Relaxed structures: R-3m Al4C3(0001) on Fm-3m Mg2Sn(111)

9 cells of Al4C3(0001) on 4 of Mg2Sn(111), with [2-1-10] along [10-1]; the film is strained by −4.6% and −4.6% in the plane and +0.8% along its normal. The learned potential PET-MAD placed the film on the substrate, for up to three pairs of terminations. DFT then relaxed up to 6 Å on each side of the interface, with the rest of the substrate held and the rest of the film rigid, and the same atoms of each slab alone.

The interface (108 Al, 81 C, 48 Mg and 24 Sn atoms), relaxed in r2SCAN+rVV10:
261
Lattice="9.5282 0 0 -4.7641 8.2516 0 0 0 60.48" pbc="T T F"
Mg 0.002 -0.001 6.902
Mg 4.766 -0.001 6.902
Mg -2.38 4.125 6.902
Mg 2.384 4.125 6.902
Sn 2.382 1.374 7.552
Sn 7.146 1.374 7.552
Sn 0 5.5 7.552
Sn 4.764 5.5 7.552
Mg 0.003 2.749 8.64
Mg 4.767 2.749 8.64
Mg -2.379 6.875 8.64
Mg 2.385 6.875 8.64
Mg 2.385 1.374 10.524
Mg 7.149 1.374 10.524
Mg 0.003 5.5 10.524
Mg 4.767 5.5 10.524
Sn 0 2.75 11.53
Sn 4.764 2.75 11.53
Sn -2.382 6.876 11.53
Sn 2.382 6.876 11.53
Mg 0 0 12.503
Mg 4.764 0 12.503
Mg -2.382 4.126 12.503
Mg 2.382 4.126 12.503
Mg 0 2.75 14.447
Mg 4.764 2.75 14.447
Mg -2.382 6.876 14.447
Mg 2.382 6.876 14.447
Sn 0 0 15.42
Sn 4.764 0 15.42
Sn -2.382 4.126 15.42
Sn 2.382 4.126 15.42
Mg 2.382 1.375 16.392
Mg 7.146 1.375 16.392
Mg 0 5.501 16.392
Mg 4.764 5.501 16.392
Mg 0 0 18.337
Mg 4.764 0 18.337
Mg -2.382 4.126 18.337
Mg 2.382 4.126 18.337
Sn 2.382 1.375 19.31
Sn 7.146 1.375 19.31
Sn 0 5.501 19.31
Sn 4.764 5.501 19.31
Mg 0 2.75 20.282
Mg 4.764 2.75 20.282
Mg -2.382 6.876 20.282
Mg 2.382 6.876 20.282
Mg 2.382 1.375 22.227
Mg 7.146 1.375 22.227
Mg 0 5.501 22.227
Mg 4.764 5.501 22.227
Sn 0 2.75 23.2
Sn 4.764 2.75 23.2
Sn -2.382 6.876 23.2
Sn 2.382 6.876 23.2
Mg -2.38 4.126 24.059
Mg 2.385 4.138 24.235
Mg 0.013 8.247 24.238
Mg 4.757 8.247 24.232
Mg 0.011 2.755 26.077
Mg 4.753 2.754 26.083
Mg -2.381 6.902 26.077
Mg 2.383 6.883 26.152
Sn -2.377 4.138 26.884
Sn 2.386 4.175 27.243
Sn 4.729 8.239 27.237
Sn 0.043 8.241 27.255
Mg 2.383 1.381 27.641
Mg 7.157 1.593 28.073
Mg -0.17 5.41 28.067
Mg 4.952 5.412 28.07
Al -2.366 4.15 29.906
Al -0.697 1.337 30.324
Al 5.493 1.337 30.326
Al 0.908 4.115 30.317
Al 3.89 4.115 30.326
C -0.74 5.091 30.346
Al -3.97 7.005 30.316
Al -0.761 7.007 30.309
C 7.162 2.274 30.352
C 5.537 5.09 30.351
Al 2.398 6.904 30.486
Al 2.4 1.403 30.64
C 0.799 2.326 30.791
C 3.999 2.326 30.796
C 2.398 5.086 30.83
C -2.365 7.806 30.788
C 0.823 7.811 30.832
C 3.974 7.812 30.831
Al 7.163 2.297 32.465
Al -0.757 5.083 32.46
Al 5.557 5.082 32.463
Al 0.786 2.335 32.684
Al 4.013 2.334 32.687
Al 2.399 5.081 32.7
Al -2.364 7.79 32.681
Al 0.82 7.815 32.7
Al 3.98 7.815 32.7
C -2.364 4.153 33.45
C -0.796 1.42 33.636
C 5.596 1.42 33.638
C 0.787 4.162 33.635
C 4.013 4.162 33.637
C -3.947 6.878 33.636
C -0.781 6.878 33.636
C 2.4 1.402 33.664
C 2.4 6.904 33.705
Al 0.814 0.487 34.647
Al 3.986 0.486 34.647
Al 2.4 3.235 34.647
Al -0.805 3.254 34.613
Al 5.605 3.253 34.613
Al -2.363 5.954 34.613
Al 0.786 5.972 34.65
Al 7.164 0.516 34.65
Al 4.014 5.972 34.65
C 0.812 0.486 36.548
C 3.988 0.486 36.548
C 7.164 0.486 36.548
C -0.776 3.236 36.548
C 2.4 3.236 36.548
C 5.576 3.236 36.548
C -2.364 5.987 36.548
C 0.812 5.987 36.548
C 3.988 5.987 36.548
Al -0.776 1.403 36.909
Al 2.401 1.403 36.909
Al 5.577 1.403 36.909
Al -2.364 4.153 36.909
Al 0.812 4.153 36.909
Al 3.989 4.153 36.909
Al -3.952 6.904 36.909
Al -0.776 6.904 36.909
Al 2.401 6.904 36.909
Al 0.812 0.486 38.737
Al 3.989 0.486 38.737
Al 7.165 0.486 38.737
Al -0.776 3.236 38.737
Al 2.401 3.236 38.737
Al 5.577 3.236 38.737
Al -2.364 5.987 38.737
Al 0.812 5.987 38.737
Al 3.989 5.987 38.737
C -0.776 1.403 39.099
C 2.4 1.403 39.099
C 5.577 1.403 39.099
C -2.364 4.153 39.099
C 0.812 4.153 39.099
C 3.989 4.153 39.099
C -3.952 6.904 39.099
C -0.776 6.904 39.099
C 2.4 6.904 39.099
Al -0.775 1.403 41.005
Al 2.401 1.403 41.005
Al 5.577 1.403 41.005
Al -2.363 4.154 41.005
Al 0.813 4.154 41.005
Al 3.989 4.154 41.005
Al -3.951 6.904 41.005
Al -0.775 6.904 41.005
Al 2.401 6.904 41.005
C 0.813 0.487 42.007
C 3.989 0.487 42.007
C 7.165 0.487 42.007
C -0.775 3.237 42.007
C 2.401 3.237 42.007
C 5.577 3.237 42.007
C -2.364 5.988 42.007
C 0.813 5.988 42.007
C 3.989 5.988 42.007
Al 0.813 2.32 43.009
Al 3.989 2.32 43.009
Al 7.165 2.32 43.009
Al -0.775 5.071 43.009
Al 2.401 5.071 43.009
Al 5.577 5.071 43.009
Al -2.363 7.821 43.009
Al 0.813 7.821 43.009
Al 3.989 7.821 43.009
C 0.812 2.32 44.915
C 3.988 2.32 44.915
C 7.164 2.32 44.915
C -0.776 5.07 44.915
C 2.4 5.07 44.915
C 5.576 5.07 44.915
C -2.364 7.821 44.915
C 0.812 7.821 44.915
C 3.988 7.821 44.915
Al 0.813 0.486 45.276
Al 3.989 0.486 45.276
Al 7.165 0.486 45.276
Al -0.775 3.236 45.276
Al 2.401 3.236 45.276
Al 5.577 3.236 45.276
Al -2.364 5.987 45.276
Al 0.813 5.987 45.276
Al 3.989 5.987 45.276
Al 0.812 2.32 47.104
Al 3.989 2.32 47.104
Al 7.165 2.32 47.104
Al -0.776 5.07 47.104
Al 2.401 5.07 47.104
Al 5.577 5.07 47.104
Al -2.364 7.821 47.104
Al 0.812 7.821 47.104
Al 3.989 7.821 47.104
C 0.812 0.486 47.466
C 3.989 0.486 47.466
C 7.165 0.486 47.466
C -0.776 3.236 47.466
C 2.4 3.236 47.466
C 5.577 3.236 47.466
C -2.364 5.987 47.466
C 0.812 5.987 47.466
C 3.989 5.987 47.466
Al 0.818 0.484 49.373
Al 3.994 0.484 49.373
Al 7.17 0.484 49.373
Al -0.771 3.234 49.373
Al 2.406 3.234 49.373
Al 5.582 3.234 49.373
Al -2.358 5.985 49.373
Al 0.818 5.985 49.373
Al 3.994 5.985 49.373
C 0.817 2.318 50.361
C 3.993 2.318 50.361
C 7.169 2.318 50.361
C -0.771 5.068 50.361
C 2.405 5.068 50.361
C 5.581 5.068 50.361
C -2.359 7.819 50.361
C 0.817 7.819 50.361
C 3.993 7.819 50.361
Al -0.77 1.403 51.39
Al 2.406 1.403 51.39
Al 5.582 1.403 51.39
Al -2.358 4.154 51.39
Al 0.818 4.154 51.39
Al 3.994 4.154 51.39
Al -3.946 6.904 51.39
Al -0.77 6.904 51.39
Al 2.406 6.904 51.39
C -0.771 1.399 53.316
C 2.405 1.399 53.316
C 5.581 1.399 53.316
C -2.359 4.149 53.316
C 0.817 4.149 53.316
C 3.993 4.149 53.316
C -3.947 6.9 53.316
C -0.771 6.9 53.316
C 2.405 6.9 53.316
Al 0.816 2.316 53.632
Al 3.992 2.316 53.632
Al 7.168 2.316 53.632
Al -0.772 5.066 53.632
Al 2.404 5.066 53.632
Al 5.58 5.066 53.632
Al -2.36 7.817 53.632
Al 0.816 7.817 53.632
Al 3.992 7.817 53.632

The strained slab of R-3m Al4C3(0001) alone (108 Al and 81 C atoms), relaxed in r2SCAN+rVV10:
189
Lattice="9.5282 0 0 -4.7641 8.2516 0 0 0 38.4" pbc="T T F"
Al -0.774 1.412 7.591
Al 2.402 1.412 7.591
Al 5.578 1.412 7.591
Al -2.362 4.163 7.591
Al 0.814 4.163 7.591
Al 3.99 4.163 7.591
Al -3.95 6.913 7.591
Al -0.774 6.913 7.591
Al 2.402 6.913 7.591
C 0.814 2.329 7.885
C 3.99 2.329 7.885
C 7.166 2.329 7.885
C -0.774 5.08 7.885
C 2.402 5.08 7.885
C 5.578 5.08 7.885
C -2.362 7.83 7.885
C 0.814 7.83 7.885
C 3.99 7.83 7.885
Al 0.814 2.329 9.811
Al 3.99 2.329 9.811
Al 7.166 2.329 9.811
Al -0.774 5.08 9.811
Al 2.402 5.08 9.811
Al 5.578 5.08 9.811
Al -2.362 7.83 9.811
Al 0.814 7.83 9.811
Al 3.99 7.83 9.811
C -0.774 1.413 10.824
C 2.402 1.413 10.824
C 5.578 1.413 10.824
C -2.362 4.163 10.824
C 0.814 4.163 10.824
C 3.99 4.163 10.824
C -3.95 6.914 10.824
C -0.774 6.914 10.824
C 2.402 6.914 10.824
Al 0.815 0.496 11.829
Al 3.99 0.496 11.829
Al 7.167 0.496 11.829
Al -0.774 3.246 11.829
Al 2.403 3.246 11.829
Al 5.578 3.246 11.829
Al -2.362 5.997 11.829
Al 0.814 5.997 11.829
Al 3.991 5.997 11.829
C 0.815 0.496 13.742
C 3.991 0.496 13.742
C 7.167 0.496 13.742
C -0.774 3.247 13.742
C 2.403 3.247 13.742
C 5.579 3.247 13.742
C -2.361 5.998 13.742
C 0.814 5.998 13.742
C 3.991 5.998 13.742
Al -0.773 1.413 14.102
Al 2.403 1.413 14.102
Al 5.579 1.413 14.102
Al -2.361 4.164 14.102
Al 0.815 4.164 14.102
Al 3.991 4.164 14.102
Al -3.949 6.914 14.102
Al -0.773 6.914 14.102
Al 2.403 6.914 14.102
Al 0.815 0.497 15.93
Al 3.991 0.497 15.93
Al 7.167 0.497 15.93
Al -0.773 3.247 15.93
Al 2.403 3.247 15.93
Al 5.579 3.247 15.93
Al -2.361 5.998 15.93
Al 0.815 5.998 15.93
Al 3.991 5.998 15.93
C -0.773 1.413 16.293
C 2.403 1.413 16.293
C 5.579 1.413 16.293
C -2.361 4.164 16.293
C 0.815 4.164 16.293
C 3.991 4.164 16.293
C -3.95 6.914 16.293
C -0.773 6.914 16.293
C 2.403 6.914 16.293
Al -0.773 1.414 18.198
Al 2.403 1.414 18.198
Al 5.579 1.414 18.198
Al -2.361 4.164 18.198
Al 0.815 4.164 18.198
Al 3.991 4.164 18.198
Al -3.949 6.915 18.198
Al -0.773 6.915 18.198
Al 2.403 6.915 18.198
C 0.815 0.497 19.201
C 3.991 0.497 19.201
C 7.167 0.497 19.201
C -0.773 3.248 19.201
C 2.403 3.248 19.201
C 5.579 3.248 19.201
C -2.361 5.998 19.201
C 0.815 5.998 19.201
C 3.991 5.998 19.201
Al 0.815 2.331 20.203
Al 3.991 2.331 20.203
Al 7.167 2.331 20.203
Al -0.773 5.081 20.203
Al 2.403 5.081 20.203
Al 5.579 5.081 20.203
Al -2.361 7.832 20.203
Al 0.815 7.832 20.203
Al 3.991 7.832 20.203
C 0.814 2.33 22.109
C 3.991 2.33 22.109
C 7.167 2.33 22.109
C -0.773 5.081 22.109
C 2.403 5.081 22.109
C 5.579 5.081 22.109
C -2.362 7.831 22.109
C 0.815 7.831 22.109
C 3.991 7.831 22.109
Al 0.815 0.496 22.47
Al 3.991 0.496 22.47
Al 7.167 0.496 22.47
Al -0.773 3.247 22.47
Al 2.403 3.247 22.47
Al 5.579 3.247 22.47
Al -2.361 5.997 22.47
Al 0.815 5.997 22.47
Al 3.991 5.997 22.47
Al 0.815 2.33 24.297
Al 3.991 2.33 24.297
Al 7.167 2.33 24.297
Al -0.773 5.081 24.297
Al 2.403 5.081 24.297
Al 5.579 5.081 24.297
Al -2.361 7.831 24.297
Al 0.815 7.831 24.297
Al 3.991 7.831 24.297
C 0.815 0.496 24.66
C 3.991 0.496 24.66
C 7.167 0.496 24.66
C -0.773 3.247 24.66
C 2.403 3.247 24.66
C 5.579 3.247 24.66
C -2.361 5.998 24.66
C 0.815 5.998 24.66
C 3.991 5.998 24.66
Al 0.82 0.494 26.566
Al 3.996 0.494 26.566
Al 7.172 0.494 26.566
Al -0.768 3.245 26.566
Al 2.408 3.245 26.566
Al 5.584 3.245 26.566
Al -2.356 5.996 26.566
Al 0.82 5.996 26.566
Al 3.996 5.996 26.566
C 0.819 2.328 27.554
C 3.995 2.328 27.554
C 7.171 2.328 27.554
C -0.769 5.079 27.554
C 2.407 5.079 27.554
C 5.583 5.079 27.554
C -2.357 7.829 27.554
C 0.819 7.829 27.554
C 3.995 7.829 27.554
Al -0.768 1.414 28.583
Al 2.408 1.414 28.583
Al 5.584 1.414 28.583
Al -2.356 4.164 28.583
Al 0.82 4.164 28.583
Al 3.996 4.164 28.583
Al -3.944 6.915 28.583
Al -0.768 6.915 28.583
Al 2.408 6.915 28.583
C -0.769 1.409 30.51
C 2.407 1.409 30.51
C 5.583 1.409 30.51
C -2.357 4.16 30.51
C 0.819 4.16 30.51
C 3.995 4.16 30.51
C -3.945 6.91 30.51
C -0.769 6.91 30.51
C 2.407 6.91 30.51
Al 0.819 2.326 30.826
Al 3.995 2.326 30.826
Al 7.171 2.326 30.826
Al -0.77 5.077 30.826
Al 2.407 5.077 30.826
Al 5.583 5.077 30.826
Al -2.358 7.827 30.826
Al 0.819 7.827 30.826
Al 3.995 7.827 30.826
